Relaxed structures: I4/mcm Mo5Si3(101) on C2/m Nb2Se(100)

2 cells of Mo5Si3(101) on 3 of Nb2Se(100), with [010] along [001]; the film is strained by −3.3% and −4.9% in the plane and +3.8% along its normal. The learned potential PET-MAD placed the film on the substrate, for up to three pairs of terminations. DFT then relaxed up to 6 Å on each side of the interface, with the rest of the substrate held and the rest of the film rigid, and the same atoms of each slab alone.

The interface (60 Mo, 48 Nb, 24 Se and 36 Si atoms), relaxed in r2SCAN+rVV10:
168
Lattice="0 9.3116 0 -10.2791 0 0 0 0 40.32" pbc="T T F"
Se -8.566 2.308 7.177
Se -5.139 2.308 7.177
Se -1.713 2.308 7.177
Nb -6.854 4.332 7.33
Nb -3.428 4.332 7.33
Nb -0.001 4.332 7.33
Nb -8.564 6.531 7.678
Nb -5.138 6.531 7.678
Nb -1.711 6.531 7.678
Se -6.853 8.538 8.042
Se -3.427 8.538 8.042
Se 0 8.538 8.042
Nb -10.277 1.603 9.161
Nb -6.851 1.603 9.161
Nb -3.425 1.603 9.161
Nb -8.565 3.943 9.533
Nb -5.139 3.943 9.533
Nb -1.712 3.943 9.533
Nb -6.852 6.265 9.83
Nb -3.426 6.265 9.83
Nb 0.001 6.265 9.83
Nb -8.567 8.632 10.119
Nb -5.141 8.632 10.119
Nb -1.714 8.632 10.119
Se -8.566 1.712 11.169
Se -5.139 1.712 11.169
Se -1.713 1.712 11.169
Nb -6.853 3.658 11.952
Nb -3.426 3.658 11.952
Nb 0 3.658 11.952
Nb -8.566 5.97 11.975
Nb -5.14 5.97 11.975
Nb -1.713 5.97 11.975
Se -6.853 7.956 12.103
Se -3.426 7.956 12.103
Se 0 7.956 12.103
Se -6.853 1.972 14.212
Se -3.426 1.972 14.212
Se 0 1.972 14.212
Nb -8.566 3.958 14.339
Nb -5.14 3.958 14.339
Nb -1.713 3.958 14.339
Nb -6.853 6.27 14.363
Nb -3.426 6.27 14.363
Nb 0 6.27 14.363
Se -8.594 8.212 15.095
Se -5.13 8.229 15.078
Se -1.68 8.235 15.098
Nb -8.598 1.345 16.18
Nb -5.134 1.343 16.15
Nb -1.683 1.354 16.225
Nb -6.868 3.672 16.534
Nb -3.42 3.67 16.545
Nb -10.274 3.686 16.59
Nb -5.177 5.935 16.697
Nb -8.581 5.918 16.783
Nb -1.678 5.95 16.751
Nb -10.27 8.293 17.136
Nb -6.872 8.297 17.05
Nb -3.398 8.329 17.053
Se -6.842 1.345 18.193
Se -3.426 1.38 18.253
Se -10.267 1.358 18.407
Nb -8.532 3.256 18.755
Nb -5.148 3.296 18.782
Nb -1.726 3.316 18.824
Nb -3.408 5.803 18.889
Se -5.171 7.776 18.875
Se -8.477 7.66 18.983
Se -1.708 7.691 19.021
Nb -6.752 5.654 19.191
Nb -0.001 5.633 19.519
Mo -9.216 0.361 20.745
Mo -4.188 4.761 20.967
Mo -0.066 2.703 21.067
Si -8.479 4.441 21.067
Si -1.761 4.492 21.3
Mo -5.15 7.367 21.293
Mo -2.887 2.237 21.366
Si -5.322 2.65 21.382
Mo -8.044 6.904 21.421
Si -3.485 9.143 21.355
Si -0.09 7.582 21.464
Mo -2.386 6.848 21.631
Mo -7.623 2.158 21.742
Si -7.017 9.075 21.846
Mo -1.218 0.292 22.28
Mo -6.384 4.929 22.318
Mo -10.25 5.413 22.822
Mo -5.137 0.787 23.05
Si -9.526 1.373 23.267
Si -4.323 5.982 23.314
Mo -1.127 2.961 23.503
Mo -3.917 3.548 23.61
Mo -9.043 8.287 23.632
Si -6.253 2.881 23.746
Mo -6.243 7.505 23.692
Si -1.096 7.497 23.719
Mo -8.626 3.587 23.857
Mo -3.451 8.237 23.889
Si -2.949 1.329 24.081
Si -8.161 5.979 24.099
Mo -7.459 0.797 24.54
Mo -2.271 5.43 24.535
Mo -0.988 0.298 25.18
Mo -6.135 4.954 25.206
Si -0.232 4.441 25.498
Si -5.384 9.093 25.546
Mo -10.053 6.819 25.833
Mo -4.912 2.163 25.866
Mo -2.124 2.895 25.932
Si -7.281 2.866 25.981
Mo -7.282 7.535 25.964
Si -2.133 7.517 25.976
Mo -9.662 2.191 26.08
Mo -4.504 6.828 26.114
Si -4.053 4.436 26.415
Si -9.193 9.092 26.415
Mo -3.283 0.292 26.779
Mo -8.422 4.947 26.779
Mo -7.159 0.794 27.444
Mo -2.02 5.45 27.444
Si -1.244 1.3 27.807
Si -6.384 5.956 27.807
Mo -5.956 3.561 28.1
Mo -0.817 8.216 28.1
Si -8.313 2.866 28.218
Mo -3.158 2.862 28.238
Mo -8.298 7.518 28.238
Si -3.174 7.521 28.218
Mo -0.395 3.57 28.369
Mo -5.534 8.226 28.369
Si -5.063 1.3 28.627
Si -10.203 5.956 28.627
Mo -9.445 0.782 29.041
Mo -4.306 5.438 29.041
Mo -3.042 0.291 29.667
Mo -8.182 4.947 29.667
Si -2.292 4.427 30.094
Si -7.432 9.083 30.094
Mo -6.962 2.167 30.317
Mo -1.822 6.823 30.317
Si -9.365 2.872 30.44
Si -4.226 7.528 30.44
Mo -4.202 2.837 30.522
Mo -9.341 7.492 30.522
Mo -1.425 2.176 30.643
Mo -6.564 6.832 30.643
Si -6.069 4.449 30.81
Si -0.929 9.104 30.81
Mo -5.327 0.273 31.306
Mo -0.187 4.929 31.306
Mo -9.192 0.856 31.936
Mo -4.053 5.512 31.936
Mo -7.978 3.542 32.373
Mo -2.838 8.198 32.373
Si -3.408 1.288 32.516
Si -8.548 5.944 32.516
Mo -2.43 3.543 32.73
Mo -7.569 8.198 32.73
Mo -5.244 3.014 32.802
Mo -0.104 7.67 32.802
Si -6.966 1.301 33.029
Si -0.035 2.974 32.987
Si -1.827 5.957 33.029
Si -5.174 7.63 32.987
Mo -1.113 0.745 33.271
Mo -6.253 5.401 33.271

The strained slab of I4/mcm Mo5Si3(101) alone (60 Mo and 36 Si atoms), relaxed in r2SCAN+rVV10:
96
Lattice="0 9.3116 0 -10.2791 0 0 0 0 25.6" pbc="T T F"
Mo -9.297 0.327 6.624
Mo -4.157 4.982 6.625
Si -8.606 4.42 6.792
Si -3.466 9.076 6.792
Si -5.268 2.753 6.861
Si -0.128 7.409 6.861
Mo -0.044 2.648 6.983
Mo -5.183 7.303 6.983
Mo -2.857 2.174 7.211
Si -1.804 4.433 7.2
Mo -7.997 6.83 7.211
Si -6.944 9.089 7.2
Mo -7.601 2.164 7.5
Mo -2.462 6.82 7.5
Mo -1.254 0.227 7.937
Mo -6.394 4.883 7.937
Mo -5.136 0.807 8.597
Mo -10.276 5.463 8.597
Si -9.529 1.332 9.059
Si -4.389 5.988 9.059
Mo -3.885 3.603 9.2
Mo -9.025 8.259 9.2
Mo -1.102 2.922 9.298
Mo -6.242 7.578 9.298
Si -6.212 2.865 9.436
Si -1.073 7.52 9.436
Mo -8.608 3.59 9.542
Mo -3.468 8.245 9.542
Si -2.995 1.332 9.797
Si -8.135 5.988 9.797
Mo -7.432 0.787 10.252
Mo -2.293 5.442 10.252
Mo -0.985 0.303 10.861
Mo -6.125 4.959 10.861
Si -0.223 4.446 11.206
Si -5.362 9.101 11.206
Mo -4.902 2.174 11.529
Mo -10.042 6.83 11.529
Mo -2.132 2.892 11.632
Mo -7.271 7.548 11.632
Si -7.268 2.874 11.664
Si -2.129 7.53 11.664
Mo -9.64 2.186 11.8
Mo -4.5 6.842 11.8
Si -4.045 4.443 12.103
Si -9.185 9.099 12.103
Mo -3.274 0.298 12.467
Mo -8.414 4.954 12.467
Mo -7.151 0.801 13.131
Mo -2.011 5.456 13.131
Si -1.236 1.307 13.494
Si -6.376 5.963 13.494
Mo -5.948 3.567 13.787
Mo -0.808 8.223 13.787
Si -8.305 2.872 13.905
Mo -3.15 2.869 13.925
Mo -8.289 7.524 13.925
Si -3.166 7.528 13.905
Mo -0.387 3.577 14.056
Mo -5.526 8.233 14.056
Si -5.055 1.307 14.314
Si -10.194 5.963 14.314
Mo -9.437 0.789 14.728
Mo -4.297 5.444 14.728
Mo -3.034 0.298 15.354
Mo -8.174 4.954 15.354
Si -2.284 4.434 15.781
Si -7.423 9.09 15.781
Mo -6.954 2.174 16.005
Mo -1.814 6.83 16.005
Si -9.357 2.879 16.127
Si -4.217 7.535 16.127
Mo -4.193 2.844 16.209
Mo -9.333 7.499 16.209
Mo -1.416 2.183 16.331
Mo -6.556 6.839 16.331
Si -6.061 4.455 16.497
Si -0.921 9.111 16.497
Mo -5.319 0.28 16.993
Mo -0.179 4.936 16.993
Mo -9.184 0.863 17.624
Mo -4.044 5.519 17.624
Mo -7.969 3.549 18.06
Mo -2.83 8.205 18.06
Si -3.4 1.295 18.203
Si -8.539 5.951 18.203
Mo -2.421 3.549 18.417
Mo -7.561 8.205 18.417
Mo -5.235 3.021 18.489
Mo -0.096 7.677 18.489
Si -6.958 1.308 18.716
Si -0.027 2.981 18.674
Si -1.818 5.963 18.716
Si -5.166 7.637 18.674
Mo -1.105 0.752 18.958
Mo -6.245 5.408 18.958

The interface (60 Mo, 48 Nb, 24 Se and 36 Si atoms), relaxed in r2SCAN+rVV10:
168
Lattice="0 9.3116 0 -10.2791 0 0 0 0 40.32" pbc="T T F"
Se -8.566 2.308 7.143
Se -5.139 2.308 7.143
Se -1.713 2.308 7.143
Nb -6.854 4.332 7.296
Nb -3.428 4.332 7.296
Nb -0.001 4.332 7.296
Nb -8.564 6.531 7.644
Nb -5.138 6.531 7.644
Nb -1.711 6.531 7.644
Se -6.853 8.538 8.008
Se -3.427 8.538 8.008
Se 0 8.538 8.008
Nb -10.277 1.603 9.127
Nb -6.851 1.603 9.127
Nb -3.425 1.603 9.127
Nb -8.565 3.943 9.499
Nb -5.139 3.943 9.499
Nb -1.712 3.943 9.499
Nb -6.852 6.265 9.796
Nb -3.426 6.265 9.796
Nb 0.001 6.265 9.796
Nb -8.567 8.632 10.085
Nb -5.141 8.632 10.085
Nb -1.714 8.632 10.085
Se -8.566 1.712 11.136
Se -5.139 1.712 11.136
Se -1.713 1.712 11.136
Nb -6.853 3.658 11.918
Nb -3.426 3.658 11.918
Nb 0 3.658 11.918
Nb -8.566 5.97 11.941
Nb -5.14 5.97 11.941
Nb -1.713 5.97 11.941
Se -6.853 7.956 12.069
Se -3.426 7.956 12.069
Se 0 7.956 12.069
Se -6.853 1.972 14.178
Se -3.426 1.972 14.178
Se 0 1.972 14.178
Nb -8.566 3.958 14.305
Nb -5.14 3.958 14.305
Nb -1.713 3.958 14.305
Nb -6.853 6.27 14.329
Nb -3.426 6.27 14.329
Nb 0 6.27 14.329
Se -8.554 8.214 15.099
Se -5.161 8.204 15.095
Se -1.723 8.212 15.103
Nb -8.601 1.346 16.144
Nb -5.093 1.321 16.105
Nb -1.695 1.333 16.192
Nb -3.436 3.641 16.532
Nb -6.846 3.671 16.514
Nb -0.015 3.628 16.562
Nb -8.526 5.9 16.674
Nb -5.199 5.916 16.7
Nb -1.737 5.901 16.694
Nb -10.259 8.271 17.1
Nb -3.46 8.301 17.104
Nb -6.852 8.276 17.166
Se -6.81 1.416 18.026
Se -3.425 1.401 18.204
Se -0.018 1.337 18.287
Nb -10.086 5.709 18.793
Nb -3.609 5.691 18.821
Nb -5.139 3.343 18.9
Nb -1.718 3.315 18.941
Nb -8.495 3.209 18.951
Se -1.74 7.753 18.99
Nb -7.045 5.748 19.084
Se -8.586 7.901 19.137
Se -5.114 7.877 19.146
Mo -6.745 0.854 20.438
Mo -1.651 5.644 20.536
Mo -0.257 1.326 20.89
Mo -5.355 6 20.998
Si -4.704 1.901 21.264
Mo -9.368 4.244 21.298
Mo -6.561 3.586 21.36
Si -9.844 6.632 21.536
Mo -1.424 8.247 21.531
Si -1.374 3.367 21.606
Mo -4.301 8.784 21.617
Mo -3.7 4.116 21.687
Si -6.604 8.042 21.729
Si -8.407 2.013 21.932
Mo -8.881 8.88 21.864
Si -3.3 6.583 22.25
Mo -2.604 1.353 22.476
Mo -7.709 6.023 22.537
Mo -6.436 0.918 23.207
Mo -1.262 5.504 23.228
Si -5.622 4.997 23.419
Si -0.505 0.402 23.475
Mo -0.053 2.807 23.768
Mo -7.569 3.494 23.808
Si -2.444 3.437 23.895
Mo -5.221 7.428 23.862
Mo -2.382 8.166 23.924
Mo -4.805 2.771 24.046
Si -7.585 8.129 23.959
Mo -9.947 7.433 24.095
Si -4.313 0.378 24.345
Si -9.434 5.036 24.381
Mo -8.737 0.907 24.745
Mo -3.597 5.537 24.74
Mo -2.292 1.395 25.391
Mo -7.43 6.044 25.419
Si -6.694 1.931 25.735
Si -1.565 6.557 25.794
Mo -1.094 4.159 26.041
Mo -6.238 8.849 26.07
Mo -8.592 3.462 26.197
Si -3.445 3.471 26.195
Si -8.584 8.127 26.195
Mo -3.452 8.118 26.197
Mo -5.807 4.167 26.334
Mo -0.667 8.822 26.334
Si -0.236 1.909 26.632
Si -5.376 6.564 26.632
Mo -4.605 1.397 26.996
Mo -9.745 6.053 26.996
Mo -8.482 0.895 27.661
Mo -3.342 5.551 27.661
Si -2.567 0.388 28.024
Si -7.706 5.044 28.024
Mo -2.112 2.789 28.3
Mo -7.251 7.445 28.3
Mo -9.616 3.477 28.446
Si -4.48 3.475 28.445
Si -9.619 8.131 28.445
Mo -4.476 8.133 28.446
Mo -6.845 2.774 28.583
Mo -1.705 7.429 28.583
Si -6.371 0.399 28.842
Si -1.232 5.055 28.842
Mo -0.484 0.904 29.25
Mo -5.624 5.559 29.25
Mo -4.329 1.398 29.901
Mo -9.469 6.054 29.901
Si -8.756 1.904 30.339
Si -3.616 6.559 30.339
Mo -3.142 4.176 30.551
Mo -8.281 8.832 30.551
Si -5.527 3.465 30.674
Mo -0.392 3.521 30.718
Si -0.388 8.12 30.674
Mo -5.531 8.176 30.718
Mo -7.862 4.159 30.791
Mo -2.722 8.815 30.791
Si -2.258 1.876 31.16
Si -7.398 6.532 31.16
Mo -6.62 1.403 31.521
Mo -1.48 6.059 31.521
Mo -0.201 0.863 32.106
Mo -5.34 5.519 32.106
Si -4.567 0.436 32.619
Mo -4.137 2.859 32.637
Si -9.707 5.092 32.619
Mo -9.276 7.515 32.637
Mo -8.886 2.781 32.925
Mo -1.392 3.408 32.946
Mo -3.746 7.437 32.925
Mo -6.532 8.064 32.946
Si -6.564 3.539 33.042
Si -1.424 8.195 33.042
Si -8.271 0.413 33.255
Si -3.132 5.069 33.255

The strained slab of I4/mcm Mo5Si3(101) alone (60 Mo and 36 Si atoms), relaxed in r2SCAN+rVV10:
96
Lattice="0 9.3116 0 -10.2791 0 0 0 0 25.92" pbc="T T F"
Mo -6.685 0.999 6.617
Mo -1.553 5.662 6.624
Mo -0.3 1.226 7.094
Si -4.547 2.076 7.125
Mo -5.432 5.879 7.095
Si -9.687 6.732 7.127
Si -1.446 3.379 7.39
Si -6.585 8.031 7.391
Mo -6.496 3.586 7.561
Mo -1.358 8.236 7.565
Mo -9.365 4.319 7.729
Mo -4.222 8.975 7.728
Si -8.455 2.056 7.977
Mo -3.723 4.265 7.977
Si -3.319 6.709 8.007
Mo -8.863 8.922 7.976
Mo -7.731 6.073 8.549
Mo -2.59 1.417 8.55
Mo -6.429 0.93 9.114
Mo -1.287 5.584 9.122
Si -0.535 0.394 9.572
Si -5.679 5.048 9.576
Mo -0.078 2.802 9.774
Mo -5.22 7.459 9.774
Mo -7.535 3.466 9.912
Mo -2.393 8.128 9.919
Si -2.418 3.495 9.968
Si -7.559 8.153 9.967
Mo -4.805 2.774 10.135
Mo -9.945 7.43 10.135
Si -4.311 0.379 10.368
Si -9.449 5.034 10.369
Mo -8.738 0.912 10.787
Mo -3.598 5.568 10.781
Mo -2.313 1.398 11.437
Mo -7.452 6.053 11.435
Si -6.701 1.915 11.797
Si -1.562 6.57 11.799
Mo -1.099 4.178 12.088
Mo -6.239 8.834 12.087
Mo -8.603 3.468 12.231
Si -3.456 3.477 12.229
Si -8.596 8.132 12.229
Mo -3.464 8.123 12.231
Mo -5.818 4.172 12.369
Mo -0.679 8.828 12.369
Si -0.248 1.914 12.667
Si -5.387 6.57 12.667
Mo -4.617 1.403 13.031
Mo -9.756 6.058 13.031
Mo -8.493 0.9 13.695
Mo -3.354 5.556 13.695
Si -2.578 0.394 14.059
Si -7.718 5.049 14.059
Mo -2.123 2.795 14.334
Mo -7.263 7.45 14.334
Mo -9.627 3.483 14.48
Si -4.491 3.48 14.479
Si -9.631 8.136 14.479
Mo -4.488 8.139 14.48
Mo -6.856 2.779 14.618
Mo -1.716 7.435 14.618
Si -6.383 0.405 14.876
Si -1.244 5.061 14.876
Mo -0.496 0.909 15.284
Mo -5.635 5.565 15.284
Mo -4.341 1.403 15.936
Mo -9.48 6.059 15.936
Si -8.767 1.909 16.373
Si -3.628 6.565 16.373
Mo -3.153 4.181 16.586
Mo -8.293 8.837 16.586
Si -5.539 3.47 16.708
Si -0.399 8.126 16.708
Mo -0.403 3.526 16.752
Mo -7.873 4.164 16.825
Mo -5.543 8.182 16.752
Mo -2.734 8.82 16.825
Si -2.27 1.881 17.194
Si -7.409 6.537 17.194
Mo -6.631 1.409 17.556
Mo -1.492 6.064 17.556
Mo -0.212 0.869 18.141
Mo -5.352 5.524 18.141
Si -4.579 0.441 18.653
Mo -4.148 2.864 18.671
Si -9.718 5.097 18.653
Mo -9.288 7.52 18.671
Mo -8.897 2.787 18.959
Mo -1.404 3.413 18.98
Mo -3.757 7.442 18.959
Mo -6.544 8.069 18.98
Si -6.575 3.545 19.077
Si -1.436 8.201 19.077
Si -8.283 0.419 19.29
Si -3.143 5.074 19.29

The interface (60 Mo, 48 Nb, 24 Se and 36 Si atoms), relaxed in r2SCAN+rVV10:
168
Lattice="0 9.3116 0 -10.2791 0 0 0 0 40.32" pbc="T T F"
Se -8.566 2.308 7.061
Se -5.139 2.308 7.061
Se -1.713 2.308 7.061
Nb -6.854 4.332 7.214
Nb -3.428 4.332 7.214
Nb -0.001 4.332 7.214
Nb -8.564 6.531 7.562
Nb -5.138 6.531 7.562
Nb -1.711 6.531 7.562
Se -6.853 8.538 7.925
Se -3.427 8.538 7.925
Se 0 8.538 7.925
Nb -10.277 1.603 9.045
Nb -6.851 1.603 9.045
Nb -3.425 1.603 9.045
Nb -8.565 3.943 9.416
Nb -5.139 3.943 9.416
Nb -1.712 3.943 9.416
Nb -6.852 6.265 9.714
Nb -3.426 6.265 9.714
Nb 0.001 6.265 9.714
Nb -8.567 8.632 10.003
Nb -5.141 8.632 10.003
Nb -1.714 8.632 10.003
Se -8.566 1.712 11.053
Se -5.139 1.712 11.053
Se -1.713 1.712 11.053
Nb -6.853 3.658 11.836
Nb -3.426 3.658 11.836
Nb 0 3.658 11.836
Nb -8.566 5.97 11.859
Nb -5.14 5.97 11.859
Nb -1.713 5.97 11.859
Se -6.853 7.956 11.987
Se -3.426 7.956 11.987
Se 0 7.956 11.987
Se -6.853 1.972 14.095
Se -3.426 1.972 14.095
Se 0 1.972 14.095
Nb -8.566 3.958 14.223
Nb -5.14 3.958 14.223
Nb -1.713 3.958 14.223
Nb -6.853 6.27 14.246
Nb -3.426 6.27 14.246
Nb 0 6.27 14.246
Se -8.571 8.263 14.982
Se -5.151 8.259 14.97
Se -1.718 8.255 14.987
Nb -5.139 1.362 16.123
Nb -1.696 1.364 16.133
Nb -8.57 1.368 16.173
Nb -3.414 3.649 16.436
Nb -6.868 3.643 16.458
Nb -0.005 3.639 16.487
Nb -8.574 5.965 16.545
Nb -1.723 5.94 16.558
Nb -5.13 5.951 16.561
Nb -3.456 8.316 16.949
Nb -10.275 8.348 16.986
Nb -6.857 8.339 16.976
Se -3.416 1.35 18.152
Se -6.796 1.378 18.206
Se -0.031 1.417 18.233
Nb -5.075 3.312 18.716
Nb -6.883 5.779 18.707
Nb -10.251 5.68 18.762
Se -1.72 7.607 18.781
Nb -1.768 3.334 18.854
Nb -3.533 5.685 18.852
Se -5.184 7.702 18.889
Se -8.616 7.763 18.985
Nb -8.523 3.301 19.174
Mo -3.362 1.503 20.732
Si -6.638 4.304 20.792
Mo -6.194 1.895 20.879
Mo -8.46 5.969 20.917
Si -8.445 1.101 20.969
Mo -0.489 1.912 21.021
Si -1.687 9.062 20.989
Si -0.175 4.332 21.127
Mo -1.022 6.687 21.116
Mo -5.601 6.611 21.216
Si -3.249 5.892 21.27
Si -5.264 9.052 21.49
Mo -4.464 3.882 21.873
Mo -9.701 8.554 21.963
Mo -8.438 3.383 22.386
Si -2.326 2.901 22.483
Mo -3.284 8.052 22.625
Si -7.602 7.505 22.722
Mo -7.189 0.607 23.195
Mo -4.331 1.375 23.222
Mo -9.546 5.902 23.211
Si -9.535 1.338 23.25
Mo -2.034 5.229 23.323
Mo -6.769 5.256 23.428
Si -4.404 5.949 23.35
Mo -1.64 0.688 23.454
Si -6.284 2.881 23.59
Si -1.132 7.554 23.733
Mo -0.458 3.364 24.07
Mo -5.615 8.054 24.088
Mo -4.273 3.872 24.776
Mo -9.391 8.549 24.767
Si -8.668 4.375 25.09
Si -3.536 9.072 25.114
Mo -8.196 2.005 25.401
Mo -5.425 1.315 25.514
Mo -0.256 5.948 25.543
Mo -3.075 6.698 25.46
Si -0.278 1.316 25.554
Si -5.434 5.966 25.553
Mo -2.652 2.017 25.714
Mo -7.799 6.653 25.666
Si -2.181 4.413 25.983
Si -7.319 9.056 25.989
Mo -6.565 3.892 26.347
Mo -1.425 8.548 26.347
Mo -0.163 3.39 27.012
Mo -5.302 8.046 27.012
Si -4.527 2.883 27.375
Si -9.666 7.539 27.375
Mo -9.239 0.623 27.668
Mo -4.099 5.279 27.668
Mo -6.452 1.327 27.812
Si -1.321 1.318 27.811
Si -6.461 5.974 27.811
Mo -1.312 5.983 27.812
Mo -3.682 0.613 27.951
Mo -8.822 5.268 27.951
Si -8.349 2.884 28.2
Si -3.21 7.54 28.2
Mo -2.457 3.39 28.602
Mo -7.596 8.046 28.602
Mo -6.338 3.889 29.254
Mo -1.199 8.544 29.254
Si -0.446 4.398 29.651
Si -5.586 9.054 29.651
Mo -10.236 1.999 29.914
Mo -5.096 6.655 29.914
Mo -7.517 1.322 30.076
Si -2.352 1.308 30.051
Si -7.492 5.963 30.051
Mo -2.378 5.978 30.076
Mo -4.691 1.971 30.223
Mo -9.831 6.627 30.223
Si -4.233 4.375 30.426
Si -9.372 9.031 30.426
Mo -8.635 3.872 30.875
Mo -3.495 8.528 30.875
Mo -2.167 3.401 31.492
Mo -7.306 8.057 31.492
Si -6.547 2.779 31.905
Si -1.407 7.435 31.905
Mo -1.018 0.569 32.03
Mo -6.157 5.224 32.03
Mo -5.65 0.546 32.371
Mo -8.532 1.253 32.407
Mo -0.51 5.202 32.371
Mo -3.393 5.909 32.407
Si -3.314 1.413 32.534
Si -8.454 6.068 32.534
Si -0.175 2.77 32.877
Mo -4.448 3.551 32.929
Si -5.315 7.426 32.877
Mo -9.588 8.207 32.929
Mo -8.297 3.798 33.377
Mo -3.157 8.454 33.377

The strained slab of I4/mcm Mo5Si3(101) alone (60 Mo and 36 Si atoms), relaxed in r2SCAN+rVV10:
96
Lattice="0 9.3116 0 -10.2791 0 0 0 0 25.92" pbc="T T F"
Si -6.667 4.336 6.384
Si -1.528 8.992 6.384
Si -8.379 1.061 6.83
Si -3.24 5.718 6.83
Mo -3.425 1.182 6.888
Mo -8.564 5.838 6.888
Mo -6.131 2.02 7.061
Mo -0.992 6.676 7.062
Mo -0.497 1.83 7.197
Mo -5.637 6.486 7.198
Si -0.321 4.285 7.264
Si -5.461 8.941 7.264
Mo -4.594 3.879 7.831
Mo -9.734 8.535 7.831
Mo -8.384 3.347 8.141
Mo -3.245 8.003 8.141
Si -2.397 2.904 8.341
Si -7.537 7.559 8.343
Mo -4.328 1.282 9.133
Mo -9.468 5.938 9.132
Mo -7.189 0.552 9.163
Si -9.483 1.313 9.192
Mo -2.05 5.207 9.163
Si -4.344 5.969 9.192
Mo -1.638 0.643 9.293
Mo -6.778 5.298 9.294
Si -6.322 2.876 9.615
Si -1.182 7.532 9.615
Mo -0.449 3.364 9.948
Mo -5.588 8.02 9.948
Mo -4.271 3.854 10.651
Mo -9.41 8.51 10.651
Si -8.669 4.368 10.977
Si -3.529 9.024 10.977
Mo -8.214 2.002 11.31
Mo -3.075 6.658 11.31
Mo -5.414 1.275 11.434
Si -0.295 1.286 11.422
Si -5.435 5.942 11.422
Mo -0.274 5.931 11.434
Mo -2.659 1.975 11.591
Mo -7.799 6.631 11.591
Si -2.184 4.375 11.864
Si -7.324 9.03 11.864
Mo -6.571 3.866 12.236
Mo -1.431 8.522 12.236
Mo -0.168 3.364 12.901
Mo -5.308 8.02 12.901
Si -4.532 2.857 13.264
Si -9.672 7.513 13.264
Mo -9.244 0.597 13.557
Mo -4.105 5.253 13.557
Mo -6.457 1.3 13.701
Si -1.327 1.292 13.7
Si -6.467 5.948 13.7
Mo -1.318 5.956 13.701
Mo -3.688 0.586 13.84
Mo -8.828 5.242 13.84
Si -8.355 2.858 14.089
Si -3.215 7.513 14.089
Mo -2.463 3.364 14.491
Mo -7.602 8.02 14.491
Mo -6.344 3.862 15.143
Mo -1.204 8.518 15.143
Si -0.452 4.372 15.54
Si -5.592 9.027 15.54
Mo -10.241 1.973 15.803
Mo -5.102 6.629 15.803
Si -2.358 1.281 15.94
Si -7.497 5.937 15.94
Mo -7.523 1.296 15.965
Mo -2.384 5.952 15.965
Mo -4.697 1.944 16.112
Mo -9.837 6.6 16.112
Si -4.238 4.349 16.315
Si -9.378 9.005 16.315
Mo -8.64 3.846 16.764
Mo -3.501 8.501 16.764
Mo -2.172 3.375 17.381
Mo -7.312 8.031 17.381
Si -6.553 2.753 17.794
Si -1.413 7.409 17.794
Mo -1.023 0.542 17.919
Mo -6.163 5.198 17.919
Mo -5.656 0.52 18.26
Mo -8.538 1.227 18.296
Mo -0.516 5.176 18.26
Mo -3.398 5.883 18.296
Si -3.32 1.386 18.422
Si -8.459 6.042 18.422
Si -0.181 2.744 18.766
Mo -4.454 3.525 18.818
Si -5.32 7.399 18.766
Mo -9.593 8.181 18.818
Mo -8.302 3.772 19.266
Mo -3.163 8.428 19.266
